Relaxed crystal structures

CsKCd2Cl6 (Fm-3m), relaxed in r2SCAN+rVV10:
{"group": "Fm-3m", "cell": {"a": 10.379}, "sites": [["K", "4a", 0, 0, 0], ["Cs", "4b", 0.5, 0.5, 0.5], ["Cd", "8c", 0.25, 0.25, 0.25], ["Cl", "24d", 0, 0.25, 0.25]]}

KCd2InCl6 (Fm-3m), relaxed in r2SCAN+rVV10:
{"group": "Fm-3m", "cell": {"a": 10.304}, "sites": [["K", "4a", 0, 0, 0], ["In", "4b", 0.5, 0.5, 0.5], ["Cd", "8c", 0.25, 0.25, 0.25], ["Cl", "24d", 0, 0.25, 0.25]]}

K2HgRuCl6 (Fm-3m), relaxed in r2SCAN+rVV10:
{"group": "Fm-3m", "cell": {"a": 10.174}, "sites": [["K", "8c", 0.25, 0.25, 0.25], ["Ru", "4a", 0, 0, 0], ["Hg", "4b", 0.5, 0.5, 0.5], ["Cl", "24e", 0.2345, 0, 0]]}

K2CdRuCl6 (Fm-3m), relaxed in r2SCAN+rVV10:
{"group": "Fm-3m", "cell": {"a": 9.944}, "sites": [["K", "8c", 0.25, 0.25, 0.25], ["Ru", "4a", 0, 0, 0], ["Cd", "4b", 0.5, 0.5, 0.5], ["Cl", "24e", 0.2415, 0, 0]]}

KSbCl6 (Fm-3m), relaxed in r2SCAN+rVV10:
{"group": "Fm-3m", "cell": {"a": 10.927}, "sites": [["K", "4b", 0.5, 0.5, 0.5], ["Sb", "4a", 0, 0, 0], ["Cl", "24e", 0.218, 0, 0]]}

K2MgHgCl6 (Fm-3m), relaxed in r2SCAN+rVV10:
{"group": "Fm-3m", "cell": {"a": 10.177}, "sites": [["K", "8c", 0.25, 0.25, 0.25], ["Mg", "4a", 0, 0, 0], ["Hg", "4b", 0.5, 0.5, 0.5], ["Cl", "24e", 0.2424, 0, 0]]}

K2LiTlCl6 (Fm-3m), relaxed in r2SCAN:
{"group": "Fm-3m", "cell": {"a": 10.211}, "sites": [["K", "8c", 0.25, 0.25, 0.25], ["Tl", "4a", 0, 0, 0], ["Li", "4b", 0.5, 0.5, 0.5], ["Cl", "24e", 0.2526, 0, 0]]}
